Relaxed structures: P31c Ge3N4(10-10) on F-43m AlAs(110)

1 cell of Ge3N4(10-10) on 2 of AlAs(110), with [0001] along [001]; the film is strained by −2.4% and −4.5% in the plane and +2.5% along its normal. The learned potential PET-MAD placed the film on the substrate, for up to three pairs of terminations. DFT then relaxed up to 6 Å on each side of the interface, with the rest of the substrate held and the rest of the film rigid, and the same atoms of each slab alone.

The strained slab of P31c Ge3N4(10-10) alone (36 Ge and 48 N atoms), relaxed in r2SCAN+rVV10:
84
Lattice="0 5.6672 0 -8.0146 0 0 0 0 34.56" pbc="T T F"
Ge -3.47 1.286 6.893
N -3.182 3.06 6.998
N -0.143 3.354 7.321
N -2.39 0.072 7.54
N -5.138 1.516 7.568
Ge -1.732 3.96 7.57
N -5.764 4.432 7.902
Ge -4.614 3.174 8.219
Ge -5.555 0.289 8.831
Ge -7.413 4.02 8.821
Ge -2.488 0.229 9.441
N -7.167 0.071 9.586
N -1.632 4.31 9.554
N -4.182 0.275 10.048
N -4.148 3.09 10.013
N -1.61 1.587 10.133
N -7.021 2.875 10.226
Ge -7.903 1.324 10.63
Ge -2.447 3.1 10.649
Ge -5.525 3.142 11.206
Ge -4.443 0.305 11.838
N -5.39 1.728 12.327
N -5.427 4.549 12.34
N -0.097 1.002 12.432
N -2.363 2.993 12.485
N -2.932 0.136 12.814
Ge -1.719 1.424 13.144
Ge -6.725 1.421 13.54
Ge -2.717 4.253 13.736
Ge -5.728 4.258 14.132
N -6.941 2.971 14.461
N -6.367 0.162 14.792
N -4.105 3.835 14.842
N -1.417 1.714 14.935
N -1.382 4.562 14.95
Ge -0.427 3.137 15.47
Ge -1.499 0.317 16.067
Ge -6.456 0.311 16.61
Ge -3.902 4.213 16.623
N -3.055 0.119 16.957
N -5.573 4.536 17.248
N -0.133 0.303 17.276
N -5.574 1.702 17.313
N -0.134 3.136 17.283
N -3.054 2.954 17.604
Ge -3.901 1.381 17.936
Ge -6.457 3.146 17.949
Ge -1.497 3.151 18.493
Ge -0.426 0.304 19.09
N -1.382 1.728 19.61
N -1.42 4.549 19.623
N -4.104 1.002 19.715
N -6.37 2.993 19.768
N -6.939 0.136 20.097
Ge -5.726 1.424 20.427
Ge -2.718 1.421 20.823
Ge -6.725 4.253 21.02
Ge -1.72 4.258 21.415
N -2.933 2.971 21.744
N -2.36 0.162 22.075
N -0.098 3.835 22.126
N -5.425 1.714 22.219
N -5.39 4.562 22.233
Ge -4.445 3.138 22.728
Ge -5.518 0.307 23.358
Ge -2.443 0.28 23.919
Ge -7.903 4.17 23.933
N -7.05 0.076 24.284
N -1.609 4.43 24.416
N -4.147 0.229 24.545
N -4.179 3.09 24.506
N -1.62 1.502 24.985
N -7.148 2.925 24.969
Ge -2.492 3.083 25.131
Ge -7.434 1.203 25.71
Ge -5.533 3.103 25.749
Ge -4.61 0.285 26.355
N -5.771 1.55 26.608
Ge -1.766 1.161 27.002
N -2.45 2.914 27.003
N -5.14 4.315 27.02
N -0.174 0.545 27.207
N -3.189 0.221 27.565
Ge -3.501 4.093 27.866
